Relaxed surfaces of KTlLa4O4Te3 (Cmmm)

Miller indices refer to the conventional cell with roughly a = 37.0 Å, b = 5.8 Å, c = 5.8 Å. A slab's termination, or an adsorbate's site, needn't be the most stable one. Unless it was free, the lattice is the bulk crystal's, which may come from another functional.

A (100) slab (2 K, 8 La, 8 O, 6 Te and 2 Tl atoms), relaxed in PBEsol:
26
Lattice="5.8015 0 0 0 5.8079 0 0 0 32.1288" pbc="T T F"
K 0 0 7.804
Tl 2.901 2.904 7.997
Te 2.901 0 9.614
Te 0 2.904 9.62
La 0 0 11.643
La 2.901 2.904 11.679
O 1.45 1.451 12.842
O 4.352 1.451 12.842
O 1.45 4.357 12.842
O 4.352 4.357 12.842
La 2.901 0 14.022
La 0 2.904 14.022
Te 0 0 16.064
Te 2.901 2.904 16.064
La 2.901 0 18.107
La 0 2.904 18.107
O 1.45 1.451 19.287
O 4.352 1.451 19.287
O 1.45 4.357 19.287
O 4.352 4.357 19.287
La 2.901 2.904 20.45
La 0 0 20.486
Te 2.901 0 22.514
Te 0 2.904 22.509
Tl 2.901 2.904 24.132
K 0 0 24.325

A (711) slab (8 K, 32 La, 32 O, 24 Te and 8 Tl atoms), relaxed in PBEsol with the first 40 atoms held:
104
Lattice="8.2091 0 0 -2.0366 23.5493 0 0 0 28.5661" pbc="T T F"
La 2.041 12.005 12.083
La 6.146 12.032 12.104
O 2.03 2.214 12.314
O 6.143 2.213 12.315
La -0.013 8.899 12.282
La 4.091 8.891 12.276
Te 2.037 6.022 12.657
Te 6.141 6.022 12.657
La 4.087 3.145 13.032
La -0.018 3.153 13.038
O 2.043 9.83 12.999
O 6.139 9.831 12.998
La 2.032 0.039 13.23
La 6.137 0.012 13.21
Te 2.046 20.672 13.576
Te 6.15 20.744 13.631
O -0.021 0.964 13.938
O 4.085 0.959 13.944
K -0.009 18.031 14.132
Tl 4.096 18.173 14.241
Tl 2.041 14.917 14.325
K 6.146 15.058 14.434
O -0.015 8.576 14.628
O 4.088 8.581 14.622
Te -0.013 12.346 14.935
Te 4.091 12.417 14.99
La 6.141 9.501 15.336
La 2.037 9.528 15.356
La -0.018 6.387 15.528
La 4.087 6.395 15.534
O -0.003 23.259 15.568
O 4.094 23.259 15.567
Te 2.032 3.518 15.909
Te 6.137 3.518 15.909
La -0.022 0.641 16.284
La 4.082 0.649 16.291
O 2.03 7.327 16.251
O 6.143 7.326 16.252
La -0.009 21.057 16.462
La 4.096 21.084 16.483
K 6.399 19.775 7.299
Tl 1.627 19.391 7.738
O 4.078 13.389 8.127
O -0.009 13.314 8.16
Te -0.162 16.962 8.266
Te 4.009 17.845 8.503
La 6.145 14.24 8.746
La 2.009 14.281 8.785
O 2.039 4.699 9.145
O 6.147 4.696 9.146
La -0.012 11.181 9.094
La 4.086 11.218 9.094
Te 2.045 8.479 9.428
Te 6.138 8.475 9.425
O 2.04 12.17 9.699
O 6.141 12.157 9.694
La -0.008 5.629 9.77
La 4.091 5.629 9.768
La 2.042 2.533 10.031
La 6.148 2.549 10.034
Te -2.015 23.386 10.145
Te 2.089 23.425 10.302
Tl 0.098 21.09 10.44
O -0.014 3.478 10.691
O 4.096 3.484 10.689
K 4.188 20.694 10.697
Tl 6.193 17.437 10.878
K 1.936 17.531 11.127
O -0.014 11.076 11.373
O 4.096 11.08 11.377
Te 4.155 14.841 11.463
Te 0.042 14.773 11.657
Te 6.095 18.316 16.909
Te 1.982 18.249 17.103
O 2.041 22.009 17.189
O 6.151 22.013 17.193
K 4.201 15.558 17.44
Tl -0.057 15.653 17.689
O -0.022 6.062 17.875
O 4.077 6.056 17.877
K 1.949 12.395 17.869
Tl 6.039 11.999 18.126
Te 4.048 9.664 18.264
Te -0.057 9.704 18.421
La 2.025 6.991 18.533
La 6.132 7.007 18.535
La -0.028 3.911 18.796
La 4.083 3.911 18.798
O -0.005 20.932 18.872
O 4.097 20.919 18.868
Te 2.035 1.065 19.142
Te 6.128 1.06 19.138
O 2.026 4.844 19.42
O 6.134 4.841 19.421
La 2.05 21.872 19.472
La 6.149 21.908 19.472
La -0.009 18.85 19.82
La 4.128 18.808 19.781
Te 2.127 15.244 20.063
Te 6.299 16.128 20.3
O 2.059 19.7 20.439
O 6.146 19.775 20.406
Tl 4.509 13.698 20.828
K -0.262 13.314 21.267

A (711) slab (8 K, 32 La, 32 O, 24 Te and 8 Tl atoms), relaxed in PBEsol with the first 42 atoms held:
104
Lattice="8.2091 0 0 -2.0366 23.5493 0 0 0 28.9627" pbc="T T F"
O -0.015 8.576 12.07
O 4.088 8.581 12.063
Te -0.013 12.346 12.377
Te 4.091 12.417 12.432
La 2.037 9.528 12.798
La 6.141 9.501 12.777
La -0.018 6.387 12.969
La 4.087 6.395 12.976
O -0.003 23.259 13.009
O 4.094 23.259 13.008
Te 2.032 3.518 13.351
Te 6.137 3.518 13.351
La -0.022 0.641 13.726
La 4.082 0.649 13.732
O 2.03 7.327 13.692
O 6.143 7.326 13.693
La -0.009 21.057 13.904
La 4.096 21.084 13.924
Te 2.041 18.24 14.325
Te 6.146 18.168 14.27
O 2.043 22.009 14.632
O 6.148 22.004 14.638
K 4.091 15.527 14.826
Tl -0.013 15.669 14.935
Tl 6.141 12.413 15.019
K 2.037 12.555 15.128
O -0.021 6.077 15.316
O 4.085 6.072 15.322
Te 4.087 9.842 15.629
Te -0.018 9.913 15.684
La 2.032 6.997 16.029
La 6.137 7.024 16.05
La -0.022 3.891 16.228
La 4.082 3.883 16.222
O -0.015 20.755 16.261
O 4.097 20.755 16.261
Te 2.028 1.014 16.603
Te 6.132 1.014 16.603
O 2.034 4.822 16.946
O 6.13 4.823 16.945
La 2.041 21.686 16.978
La 6.146 21.695 16.984
K 1.892 16.742 7.449
K 4.335 20.574 8.032
Te 1.906 22.964 7.992
Tl 5.617 16.888 8.442
Tl 0.672 20.306 8.526
O 4.075 10.886 8.908
O -0.047 10.95 8.881
Te 3.832 14.503 8.956
Te -0.322 15.115 9.172
La 2.014 11.783 9.5
La 6.1 11.846 9.536
La -0.035 8.747 9.796
La 4.083 8.72 9.792
O 2.012 2.342 9.908
O 6.139 2.304 9.883
Te 2.025 6.042 10.119
Te 6.136 6.041 10.119
La 4.086 3.203 10.434
O 2.022 9.697 10.409
O 6.131 9.719 10.412
La -0.037 3.202 10.518
La 2.066 0.18 10.645
Te -1.736 20.886 10.622
La 6.089 0.139 10.651
Te 2.446 20.545 11.128
Tl 4.56 18.335 11.326
O -0.034 1.004 11.364
O 4.093 1.044 11.418
K 0.193 17.997 11.362
Tl 2.014 14.894 11.606
K 6.04 15.032 11.891
La 0.006 18.598 17.102
La 4.098 18.565 17.093
Te 6.296 15.917 17.556
Te 2.137 15.47 17.841
O 6.146 19.501 17.825
O 2.053 19.472 17.852
Tl 4.554 13.301 17.961
K 0.024 12.781 18.198
O -0.033 3.543 18.571
O 4.078 3.542 18.571
Tl 2.006 9.469 18.79
Te 4.038 7.124 18.995
Te -0.057 7.167 18.97
K 5.912 9.854 19.065
La 2.02 4.505 19.226
La 6.126 4.493 19.222
La -0.028 1.412 19.491
La 4.072 1.413 19.49
O -0.008 18.4 19.507
O 4.099 18.395 19.503
Te 0.004 22.063 19.816
Te 4.082 22.066 19.821
O 2.021 2.322 20.112
O 6.129 2.326 20.111
La 2.045 19.328 20.133
La 6.146 19.408 20.108
La -0.093 16.313 20.407
La 4.141 16.321 20.451
Te 5.969 13.473 20.684
O 2.03 17.118 21.05
O 6.152 17.274 21.077

A (511) slab (6 K, 24 La, 24 O, 18 Te and 6 Tl atoms), relaxed in PBEsol with the first 36 atoms held:
78
Lattice="8.2091 0 0 2.0635 21.2952 0 0 0 26.4298" pbc="T T F"
K 2.055 10.115 11.041
Tl 6.159 10.272 11.127
O 4.106 1.838 11.173
O 8.203 1.838 11.172
Te 2.059 19.317 11.417
Te 6.164 19.317 11.417
Tl 4.105 7.067 11.706
O 2.061 15.501 11.661
O 6.157 15.502 11.66
K 8.209 7.224 11.793
La 4.109 16.54 12.232
La 8.214 16.531 12.227
Te 2.05 4.62 12.702
Te 6.155 4.698 12.746
La 2.055 13.462 12.881
La 6.159 13.492 12.897
O 2.048 0.847 12.975
O 6.152 0.851 12.968
La 4.1 1.899 13.549
La 8.205 1.87 13.533
O 4.106 14.514 13.455
O 8.212 14.511 13.462
Te 4.105 10.742 13.727
Te 8.209 10.663 13.684
La 4.109 20.117 14.198
La 8.214 20.126 14.203
K 6.155 8.138 14.637
Tl 2.05 8.295 14.723
O 2.061 21.155 14.77
O 6.157 21.156 14.769
Te 2.055 17.34 15.013
Te 6.159 17.34 15.013
Tl 8.205 5.089 15.303
O 2.048 13.524 15.256
O 6.161 13.523 15.257
K 4.1 5.246 15.389
Tl 8.126 8.172 7.67
K 4.441 9.193 8.027
Te 2.067 20.964 8.013
O 2.057 17.227 8.149
O 6.161 17.463 8.192
La 4.015 18.299 8.667
La 8.309 18.302 8.662
Te 6.119 6.485 9.156
Te 2.147 6.919 9.196
La 2.054 15.246 9.398
La 6.163 15.362 9.374
O 2.056 2.924 9.511
O 6.149 2.89 9.542
O 4.097 16.359 9.872
O 8.225 16.37 9.871
La 4.104 3.844 10.005
La 8.195 3.864 9.954
Te 4.146 12.689 9.972
Te 8.166 12.749 10.092
La 2.001 0.878 10.583
La 6.202 0.854 10.583
La 4.061 14.484 15.844
La 8.255 14.507 15.845
Te 6.16 2.616 16.337
La 6.164 11.482 16.387
Te 2.047 2.677 16.461
La 2.049 11.543 16.536
O 4.105 20.295 16.559
O 8.222 20.283 16.56
O 4.124 12.443 16.922
O 8.194 12.473 16.892
La 8.203 0.116 17.035
La 6.165 21.288 17.053
Te 4 8.478 17.229
Te 8.242 8.869 17.272
La 4.016 18.352 17.76
La 8.312 18.35 17.765
O 6.163 19.197 18.235
O 2.059 19.418 18.281
K 1.726 6.177 18.398
Te 2.065 15.679 18.416
Tl 6.209 7.343 18.878

A (511) slab (6 K, 24 La, 24 O, 18 Te and 6 Tl atoms), relaxed in PBEsol with the first 34 atoms held:
78
Lattice="8.2091 0 0 2.0635 21.2952 0 0 0 27.3678" pbc="T T F"
La 6.146 7.529 11.552
La 2.041 7.558 11.568
O 4.097 16.213 11.638
O 8.203 16.209 11.646
O 4.094 8.577 12.133
O 8.197 8.581 12.126
La 6.15 17.232 12.203
La 2.046 17.261 12.219
Te 4.091 4.73 12.355
Te 8.196 4.809 12.398
La 4.096 14.192 12.874
La 8.2 14.183 12.869
K 2.037 2.204 13.308
Tl 6.141 2.361 13.394
O 2.039 15.222 13.44
O 6.152 15.222 13.441
Te 2.041 11.406 13.684
Te 6.146 11.406 13.684
O 2.043 7.59 13.928
O 6.139 7.59 13.927
Tl 6.15 20.451 13.974
K 2.046 20.608 14.06
La 4.091 8.629 14.499
La 8.196 8.62 14.494
Te 4.096 18.003 14.97
Te 8.2 18.082 15.013
La 2.037 5.551 15.148
La 6.141 5.581 15.165
O 4.094 14.231 15.242
O 8.197 14.235 15.235
O 4.088 6.603 15.722
O 8.194 6.599 15.729
La 2.041 15.254 15.8
La 6.146 15.283 15.816
Te 6.535 0.539 7.926
O 8.209 17.897 8.083
O 4.123 18.049 8.102
La 2.011 18.927 8.572
La 6.238 18.912 8.587
K 6.572 4.117 8.781
Te 3.995 6.581 8.893
La 8.218 15.914 9.387
La 4.099 15.984 9.366
Tl 2.471 4.211 9.754
O 2.051 17.027 9.826
O 6.158 17.027 9.814
Te 2.064 13.38 10.109
Te 6.137 13.384 10.113
K 4.244 1.239 10.363
O 2.009 9.596 10.474
O 6.179 9.57 10.456
Tl 7.883 1.001 10.63
La 4.097 10.502 10.836
La 8.193 10.58 10.934
Te 4.053 20.083 11.085
Te 8.114 19.782 11.316
Te 4.177 3.031 16.052
Te 8.238 2.73 16.283
La 4.098 12.233 16.434
La 8.194 12.311 16.532
Tl 2.345 0.516 16.737
O 2.074 13.216 16.893
O 6.112 13.242 16.912
K 5.984 0.278 17.004
Te 2.018 9.433 17.259
Te 6.154 9.429 17.255
O 2.031 5.785 17.542
O 6.133 5.785 17.554
Tl 9.82 18.602 17.614
La 8.192 6.828 18.002
La 4.074 6.898 17.981
Te 8.297 16.232 18.475
K 5.719 18.695 18.587
La 2.071 3.885 18.796
La 6.053 3.9 18.781
O 8.168 4.763 19.266
O 4.082 4.916 19.285
Te 3.693 0.978 19.441

A (311) slab (6 K, 24 La, 24 O, 18 Te and 6 Tl atoms), relaxed in PBEsol with the first 32 atoms held:
78
Lattice="8.2091 0 0 -2.0456 19.6494 0 0 0 27.4467" pbc="T T F"
Te 4.091 7.698 11.69
Te -0.013 7.784 11.718
Te 6.141 1.577 11.831
Te 2.041 14.505 11.774
Te 6.146 14.505 11.774
Te 2.037 1.662 11.859
O 2.043 10.798 12.713
O 6.139 10.798 12.712
O -0.012 17.57 12.782
O 4.094 17.568 12.789
K 2.037 5.39 13.089
Tl 6.141 5.56 13.145
La -0.013 11.914 13.081
La 4.091 11.924 13.084
La 2.041 18.675 13.15
La 6.146 18.707 13.161
Tl 4.087 2.515 14.302
La 2.037 9.017 14.286
La 6.141 9.049 14.296
K -0.018 2.685 14.358
La -0.013 15.81 14.366
La 4.091 15.8 14.363
O -0.015 10.154 14.665
O 4.088 10.156 14.658
O 2.043 16.926 14.735
O 6.139 16.926 14.734
Te -0.018 6.412 15.587
Te 4.087 6.498 15.616
Te 2.032 0.291 15.729
Te 2.037 13.219 15.672
Te 6.141 13.219 15.672
Te 6.137 0.376 15.757
Te 4.005 9.002 7.927
K 6.526 6.541 8.102
Te 2.036 15.64 8.136
Te 6.469 3.03 8.153
O 6.148 12.21 8.949
O 1.978 12.024 8.957
O 4.131 18.905 9.027
O 0.015 19.089 9.049
La 3.982 13.021 9.137
Tl 2.491 6.767 9.181
La 4.2 0.276 9.293
La 0.036 13.117 9.295
La 8.16 0.308 9.383
La 2.053 10.257 10.436
La 6.079 10.318 10.382
La 0.059 17.168 10.431
K 4.217 4.036 10.504
La 4.057 17.072 10.47
Tl -0.241 3.932 10.677
O -0.03 11.361 10.772
O 4.069 11.43 10.799
O 6.156 18.151 10.808
O 2.068 18.256 10.85
O 2.04 9.47 16.59
O 6.133 9.572 16.644
O 4.082 16.302 16.653
O 0.027 16.369 16.681
K 5.966 3.989 16.937
Tl 2.251 4.107 16.856
La 0.043 10.557 17.015
La 4.022 10.648 16.976
La 2.109 17.53 17.026
La 6.132 17.352 17.064
La 6.062 7.767 18.036
Tl 7.994 1.374 18.057
La 2.099 7.796 18.173
La 0.102 14.617 18.158
La 4.006 14.689 18.287
O -0.041 8.637 18.398
O 4.104 8.815 18.416
O 6.183 15.457 18.475
O 2.033 15.756 18.519
Te 3.808 5.07 19.349
Te 2.038 12.085 19.321
Te 4.444 18.832 19.505
K 4.239 1.712 20.06

A (310) slab (4 K, 16 La, 16 O, 12 Te and 4 Tl atoms), relaxed in PBEsol with the first 24 atoms held:
52
Lattice="5.8015 0 0 0 20.5934 0 0 0 25.2647" pbc="T T F"
K 0 3.295 10.462
La 0 17.232 10.559
Te 2.901 4.966 11.242
O 1.447 8.457 11.267
O 4.354 8.457 11.267
Te 2.901 11.994 11.319
O 1.447 15.531 11.37
O 4.354 15.531 11.37
Te 2.901 19.022 11.395
La 0 6.756 12.078
K 0 0.099 12.175
La 0 13.843 12.182
La 2.901 8.907 13.083
Tl 2.901 2.229 13.17
La 2.901 15.973 13.177
Te 0 3.656 13.836
O 1.447 7.227 13.903
O 4.354 7.227 13.903
Te 0 10.766 13.95
O 1.447 14.304 13.997
O 4.354 14.304 13.997
Te 0 17.875 14.065
La 2.901 5.558 14.724
Tl 2.901 19.302 14.731
Tl 2.901 4.472 8.109
La 2.901 11.336 8.162
La 2.901 18.457 8.275
Te 0 6.13 8.57
O 1.564 9.768 8.712
O 4.238 9.768 8.712
Te 0 13.223 8.655
Te 0 20.503 8.728
O 1.551 16.914 8.849
O 4.251 16.914 8.849
La 2.901 8.016 9.461
La 2.901 15.153 9.572
Tl 2.901 1.213 9.733
La 0 10.111 10.36
La 2.901 12.634 14.897
K 0 0.74 15.653
La 0 7.62 15.692
La 0 14.749 15.782
O 1.341 5.858 16.407
O 4.461 5.858 16.407
O 1.341 13.012 16.55
O 4.46 13.012 16.55
Te 2.901 2.381 16.612
Te 2.901 9.557 16.644
Te 2.901 16.681 16.691
La 0 4.294 16.973
La 0 11.43 17.083
K 0 18.11 17.634

A (311) slab (6 K, 24 La, 24 O, 18 Te and 6 Tl atoms), relaxed in PBEsol with the first 32 atoms held:
78
Lattice="8.2091 0 0 -2.0456 19.6494 0 0 0 27.5031" pbc="T T F"
Te 4.1 10.27 11.718
Te -0.004 10.356 11.746
Te 2.05 17.077 11.803
Te 6.155 17.077 11.803
Te 6.15 4.149 11.859
Te 2.046 4.235 11.887
O 2.052 13.37 12.741
O 6.148 13.37 12.74
O 2.043 0.493 12.81
O 6.148 0.49 12.817
K 2.046 7.962 13.117
La -0.004 14.487 13.109
La 4.1 14.496 13.112
La -0.009 1.63 13.189
La 4.096 1.598 13.179
Tl 6.15 8.132 13.173
Tl 4.096 5.087 14.33
La 2.046 11.589 14.314
La 6.15 11.621 14.325
K -0.009 5.257 14.386
La -0.004 18.382 14.394
La 4.1 18.372 14.391
O -0.006 12.726 14.693
O 4.097 12.728 14.686
O 2.052 19.498 14.763
O 6.148 19.498 14.762
Te -0.009 8.984 15.616
Te 4.096 9.07 15.644
Te 2.046 15.791 15.7
Te 6.15 15.791 15.7
Te 2.041 2.863 15.757
Te 6.146 2.949 15.785
Te 1.947 5.194 7.976
Te 0.191 11.572 7.978
Te 2.068 18.208 8.155
O 6.142 1.899 9.028
K 6.301 9.234 9.018
O 2.121 14.61 8.98
O 6.161 14.798 8.966
O 1.997 1.698 9.064
La 0.124 15.606 9.141
La 3.985 2.723 9.232
Tl 1.692 9.281 9.314
La 4.059 15.698 9.314
La 0.027 2.775 9.363
Tl 0.328 6.325 10.253
K 4.084 6.514 10.384
La 6.235 12.933 10.403
La 6.081 0.05 10.483
La 2.038 12.838 10.455
La 0.036 19.578 10.522
O 4.127 13.935 10.796
O 0.027 14.034 10.821
O -0.015 1.037 10.863
O 4.067 1.138 10.892
O 2.038 12.081 16.616
O 6.164 12.181 16.635
O 0.005 18.828 16.685
O 4.066 18.929 16.711
La 4.055 13.173 17.012
La 0.052 13.296 16.973
La 0.011 0.254 17.1
La 4.023 0.396 17.053
K 6.191 6.664 17.127
Tl 1.756 6.972 17.23
Tl 0.291 3.929 18.142
La 6.237 10.428 18.113
La 3.992 17.166 18.194
La 1.984 10.582 18.366
La 0.078 17.251 18.358
K 3.834 4.039 18.538
O 4.158 11.342 18.487
O -0.047 11.545 18.452
O 6.111 18.013 18.513
O 2.062 18.291 18.554
Te 2.059 14.636 19.357
Te 1.762 1.645 19.519
Te 0.133 8.055 19.532

A (601) slab (6 K, 24 La, 24 O, 18 Te and 6 Tl atoms), relaxed in PBEsol with the first 45 atoms held:
78
Lattice="5.8079 0 0 -2.9039 25.5169 0 0 0 30.8849" pbc="T T F"
Tl 2.904 23.705 12.063
O -1.454 17.201 12.184
O 1.454 17.201 12.184
O 1.454 8.525 12.342
O 4.353 8.525 12.342
La 0 19.064 12.424
K 0 1.885 12.581
La 2.904 10.379 12.592
Te 0 22.488 13.198
Te 2.904 13.85 13.321
Te 0 5.212 13.444
K 2.904 0.298 14.062
La 2.904 17.321 14.051
La 0 8.636 14.218
O -1.454 19.175 14.3
O 1.454 19.175 14.3
O 1.454 10.499 14.459
O 4.353 10.499 14.459
Tl 2.904 3.995 14.58
La 2.904 21.018 14.569
La 0 12.35 14.72
Te 2.904 24.532 15.258
Te 0 15.828 15.442
Te 2.904 7.125 15.627
La 0 19.307 16.165
Tl 0 2.145 16.305
La 2.904 10.639 16.316
O -1.454 21.158 16.426
O 1.454 21.158 16.426
O 1.454 12.482 16.585
O 4.353 12.482 16.585
La 0 23.021 16.667
K 0 5.842 16.823
La 2.904 14.336 16.834
Te 2.904 0.928 17.441
Te 2.904 17.807 17.564
Te 0 9.169 17.687
K 2.904 4.255 18.304
La 2.904 21.278 18.293
La 0 12.593 18.461
O -1.454 23.132 18.543
O 1.454 23.132 18.543
O -1.454 14.456 18.701
O 1.454 14.456 18.701
Tl 2.904 7.952 18.822
Tl 2.904 19.978 7.967
Te 0 18.582 8.878
K 0 21.932 9.822
La 2.904 13.567 10.084
O -1.553 15.176 10.169
O 1.553 15.176 10.169
La 0 4.815 10.305
O 1.362 6.513 10.315
O 4.446 6.513 10.315
La 2.904 17.106 10.34
La 0 8.324 10.58
Te 0 11.654 10.843
Te 2.904 20.554 11.068
Te 2.904 3.151 11.181
La 0 15.405 11.885
La 2.904 6.602 12.083
La 2.904 24.915 18.961
La 0 16.359 19.08
Te 0 3.06 19.511
Te 0 19.718 19.529
Te 2.904 10.976 19.731
La 0 23.116 20.441
La 2.904 14.721 20.553
O -1.336 25.111 20.626
O 1.336 25.111 20.626
La 2.904 1.219 20.678
O -1.565 16.563 20.723
O 1.565 16.563 20.723
La 2.904 18.316 20.828
K 0 9.711 21.122
Te 2.904 21.61 21.594
Te 0 13.016 21.947
Tl 2.904 11.714 22.852
